Relaxed surfaces of MoNi20B6Zn2 (Fm-3m)

Miller indices refer to the conventional cell with roughly a = 10.4 Å. A slab's termination, or an adsorbate's site, needn't be the most stable one. Unless it was free, the lattice is the bulk crystal's, which may come from another functional.

A (111) slab (12 B, 2 Mo, 40 Ni and 4 Zn atoms), relaxed in RPBE:
58
Lattice="7.5125 0 0 -3.7562 6.506 0 0 0 25.4208" pbc="T T F"
Ni -1.712 3.349 7.431
Ni 1.712 3.349 7.431
Ni 0 6.315 7.431
Ni 1.294 0.747 7.539
Ni 6.219 0.747 7.539
Ni 3.756 5.012 7.539
B 0 2.346 7.973
B -1.724 5.333 7.973
B 1.724 5.333 7.973
Zn 3.756 2.169 8.088
Ni 0 4.337 8.788
Mo 0 0 9.564
Ni 2.534 0.01 9.651
Ni 4.978 0.01 9.651
Ni 1.276 2.19 9.651
Ni 6.237 2.19 9.651
Ni 2.498 4.306 9.651
Ni 5.015 4.306 9.651
Ni 3.756 2.169 10.589
Zn 0 4.337 11.235
B 2.056 1.187 11.328
B 5.457 1.187 11.328
B 3.756 4.132 11.328
Ni 0 1.461 11.712
Ni -2.491 5.776 11.712
Ni 2.491 5.776 11.712
Ni 3.756 0.15 11.999
Ni 2.008 3.178 11.999
Ni 5.505 3.178 11.999
Ni 2.008 1.159 13.422
Ni 5.505 1.159 13.422
Ni 3.756 4.188 13.422
Ni 0 2.877 13.709
Ni -1.265 5.068 13.709
Ni 1.265 5.068 13.709
B 3.756 0.205 14.093
B 2.056 3.151 14.093
B 5.457 3.151 14.093
Zn 0 0 14.185
Ni 3.756 2.169 14.831
Ni 2.498 0.031 15.769
Ni 5.015 0.031 15.769
Ni 1.276 2.148 15.769
Ni 6.237 2.148 15.769
Ni 2.534 4.327 15.769
Ni 4.978 4.327 15.769
Mo 0 4.337 15.856
Ni 0 0 16.633
Zn 3.756 2.169 17.333
B 0 1.991 17.448
B -2.032 5.51 17.448
B 2.032 5.51 17.448
Ni -1.294 3.59 17.882
Ni 1.294 3.59 17.882
Ni 0 5.831 17.882
Ni 1.712 0.989 17.99
Ni 5.8 0.989 17.99
Ni 3.756 4.529 17.99

A (111) slab with H added as an adsorbate (12 B, 1 H, 2 Mo, 40 Ni and 4 Zn atoms), relaxed in RPBE with the first 39 atoms held:
59
Lattice="7.5125 0 0 -3.7562 6.506 0 0 0 25.4208" pbc="T T F"
Ni -1.712 3.349 6.181
Ni 1.712 3.349 6.181
Ni 0 6.315 6.181
Ni 1.294 0.747 6.289
Ni 6.219 0.747 6.289
Ni 3.756 5.012 6.289
B 0 2.346 6.723
B -1.724 5.333 6.723
B 1.724 5.333 6.723
Zn 3.756 2.169 6.838
Ni 0 4.337 7.538
Mo 0 0 8.314
Ni 2.534 0.01 8.401
Ni 4.978 0.01 8.401
Ni 1.276 2.19 8.401
Ni 6.237 2.19 8.401
Ni 2.498 4.306 8.401
Ni 5.015 4.306 8.401
Ni 3.756 2.169 9.339
Zn 0 4.337 9.985
B 2.056 1.187 10.078
B 5.457 1.187 10.078
B 3.756 4.132 10.078
Ni 0 1.461 10.462
Ni -2.491 5.776 10.462
Ni 2.491 5.776 10.462
Ni 3.756 0.15 10.749
Ni 2.008 3.178 10.749
Ni 5.505 3.178 10.749
Ni 2.008 1.159 12.172
Ni 5.505 1.159 12.172
Ni 3.756 4.188 12.172
Ni 0 2.877 12.459
Ni -1.265 5.068 12.459
Ni 1.265 5.068 12.459
B 3.756 0.205 12.843
B 2.056 3.151 12.843
B 5.457 3.151 12.843
Zn 0 0 12.935
Ni 3.756 2.169 13.581
Ni 2.502 0.032 14.527
Ni 5.011 0.032 14.527
Ni 1.278 2.151 14.527
Ni 6.234 2.151 14.527
Ni 2.533 4.323 14.527
Ni 4.98 4.323 14.527
Mo 0 4.337 14.557
Ni 0 0 15.378
Zn 3.756 2.169 16.085
B 0 1.97 16.186
B -2.051 5.521 16.186
B 2.051 5.521 16.186
Ni 1.714 0.99 16.739
Ni 5.798 0.99 16.739
Ni -1.265 3.607 16.659
Ni 1.265 3.607 16.659
Ni 3.756 4.526 16.739
Ni 0 5.798 16.659
H 0 4.337 17.586

A (111) slab with H added as an adsorbate (12 B, 1 H, 2 Mo, 40 Ni and 4 Zn atoms), relaxed in RPBE with the first 39 atoms held:
59
Lattice="7.5125 0 0 -3.7562 6.506 0 0 0 25.4208" pbc="T T F"
Ni -1.712 3.349 6.181
Ni 1.712 3.349 6.181
Ni 0 6.315 6.181
Ni 1.294 0.747 6.289
Ni 6.219 0.747 6.289
Ni 3.756 5.012 6.289
B 0 2.346 6.723
B -1.724 5.333 6.723
B 1.724 5.333 6.723
Zn 3.756 2.169 6.838
Ni 0 4.337 7.538
Mo 0 0 8.314
Ni 2.534 0.01 8.401
Ni 4.978 0.01 8.401
Ni 1.276 2.19 8.401
Ni 6.237 2.19 8.401
Ni 2.498 4.306 8.401
Ni 5.015 4.306 8.401
Ni 3.756 2.169 9.339
Zn 0 4.337 9.985
B 2.056 1.187 10.078
B 5.457 1.187 10.078
B 3.756 4.132 10.078
Ni 0 1.461 10.462
Ni -2.491 5.776 10.462
Ni 2.491 5.776 10.462
Ni 3.756 0.15 10.749
Ni 2.008 3.178 10.749
Ni 5.505 3.178 10.749
Ni 2.008 1.159 12.172
Ni 5.505 1.159 12.172
Ni 3.756 4.188 12.172
Ni 0 2.877 12.459
Ni -1.265 5.068 12.459
Ni 1.265 5.068 12.459
B 3.756 0.205 12.843
B 2.056 3.151 12.843
B 5.457 3.151 12.843
Zn 0 0 12.935
Ni 3.753 2.17 13.585
Ni 2.479 0.028 14.483
Ni 5.017 0.044 14.514
Ni 1.284 2.161 14.532
Ni 6.234 2.159 14.527
Ni 2.532 4.344 14.525
Ni 4.972 4.329 14.515
Mo 0.001 4.356 14.628
Ni 0.017 0.035 15.384
Zn 3.773 2.23 16.068
B 0.013 1.994 16.203
B -2.032 5.515 16.173
B 1.997 5.526 16.192
Ni -1.305 3.593 16.633
Ni 1.283 3.606 16.643
Ni 3.743 4.581 16.746
Ni -0.019 5.875 16.688
Ni 1.766 0.979 16.765
Ni 5.814 1.002 16.753
H 3.201 0.738 17.564

A (111) slab with H added as an adsorbate (12 B, 1 H, 2 Mo, 40 Ni and 4 Zn atoms), relaxed in RPBE with the first 39 atoms held:
59
Lattice="7.5125 0 0 -3.7562 6.506 0 0 0 25.4208" pbc="T T F"
Ni -1.712 3.349 6.181
Ni 1.712 3.349 6.181
Ni 0 6.315 6.181
Ni 1.294 0.747 6.289
Ni 6.219 0.747 6.289
Ni 3.756 5.012 6.289
B 0 2.346 6.723
B -1.724 5.333 6.723
B 1.724 5.333 6.723
Zn 3.756 2.169 6.838
Ni 0 4.337 7.538
Mo 0 0 8.314
Ni 2.534 0.01 8.401
Ni 4.978 0.01 8.401
Ni 1.276 2.19 8.401
Ni 6.237 2.19 8.401
Ni 2.498 4.306 8.401
Ni 5.015 4.306 8.401
Ni 3.756 2.169 9.339
Zn 0 4.337 9.985
B 2.056 1.187 10.078
B 5.457 1.187 10.078
B 3.756 4.132 10.078
Ni 0 1.461 10.462
Ni -2.491 5.776 10.462
Ni 2.491 5.776 10.462
Ni 3.756 0.15 10.749
Ni 2.008 3.178 10.749
Ni 5.505 3.178 10.749
Ni 2.008 1.159 12.172
Ni 5.505 1.159 12.172
Ni 3.756 4.188 12.172
Ni 0 2.877 12.459
Ni -1.265 5.068 12.459
Ni 1.265 5.068 12.459
B 3.756 0.205 12.843
B 2.056 3.151 12.843
B 5.457 3.151 12.843
Zn 0 0 12.935
Ni 3.756 2.169 13.567
Ni 2.513 0.032 14.533
Ni 5.031 0.027 14.525
Ni 1.267 2.136 14.493
Ni 6.249 2.136 14.525
Ni 2.54 4.341 14.493
Ni 4.985 4.314 14.533
Mo 0.008 4.333 14.609
Ni -3.698 6.472 15.424
Zn 3.908 2.081 16.007
B 0.024 1.995 16.187
B -2.042 5.516 16.233
B 2.04 5.487 16.187
Ni -1.285 3.591 16.631
Ni 0.004 5.823 16.631
Ni 1.786 1.071 16.747
Ni 1.276 3.601 16.689
Ni 3.721 4.423 16.747
Ni 5.886 0.939 16.787
H 2.62 2.825 17.345

A (111) slab with OH added as an adsorbate (12 B, 1 H, 2 Mo, 40 Ni, 1 O and 4 Zn atoms), relaxed in RPBE with the first 39 atoms held:
60
Lattice="7.5125 0 0 -3.7562 6.506 0 0 0 25.4208" pbc="T T F"
Ni -1.712 3.349 6.181
Ni 1.712 3.349 6.181
Ni 0 6.315 6.181
Ni 1.294 0.747 6.289
Ni 6.219 0.747 6.289
Ni 3.756 5.012 6.289
B 0 2.346 6.723
B -1.724 5.333 6.723
B 1.724 5.333 6.723
Zn 3.756 2.169 6.838
Ni 0 4.337 7.538
Mo 0 0 8.314
Ni 2.534 0.01 8.401
Ni 4.978 0.01 8.401
Ni 1.276 2.19 8.401
Ni 6.237 2.19 8.401
Ni 2.498 4.306 8.401
Ni 5.015 4.306 8.401
Ni 3.756 2.169 9.339
Zn 0 4.337 9.985
B 2.056 1.187 10.078
B 5.457 1.187 10.078
B 3.756 4.132 10.078
Ni 0 1.461 10.462
Ni -2.491 5.776 10.462
Ni 2.491 5.776 10.462
Ni 3.756 0.15 10.749
Ni 2.008 3.178 10.749
Ni 5.505 3.178 10.749
Ni 2.008 1.159 12.172
Ni 5.505 1.159 12.172
Ni 3.756 4.188 12.172
Ni 0 2.877 12.459
Ni -1.265 5.068 12.459
Ni 1.265 5.068 12.459
B 3.756 0.205 12.843
B 2.056 3.151 12.843
B 5.457 3.151 12.843
Zn 0 0 12.935
Ni 3.756 2.168 13.555
Ni 2.472 0.019 14.513
Ni 4.991 0.022 14.541
Ni 1.254 2.13 14.511
Ni 6.222 2.125 14.505
Ni 2.515 4.311 14.541
Ni 4.952 4.324 14.506
Mo -0.029 4.32 14.627
Ni 3.679 6.463 15.419
Zn 3.571 2.062 15.948
B -0.012 1.994 16.157
B -2.033 5.493 16.16
B 2.058 5.525 16.259
Ni 1.304 3.591 16.636
Ni 0.007 5.836 16.637
Ni -1.246 3.614 16.689
Ni 1.613 0.928 16.776
Ni 5.755 1.046 16.811
Ni 3.781 4.46 16.806
O 4.832 2.761 17.852
H 4.893 2.788 18.823
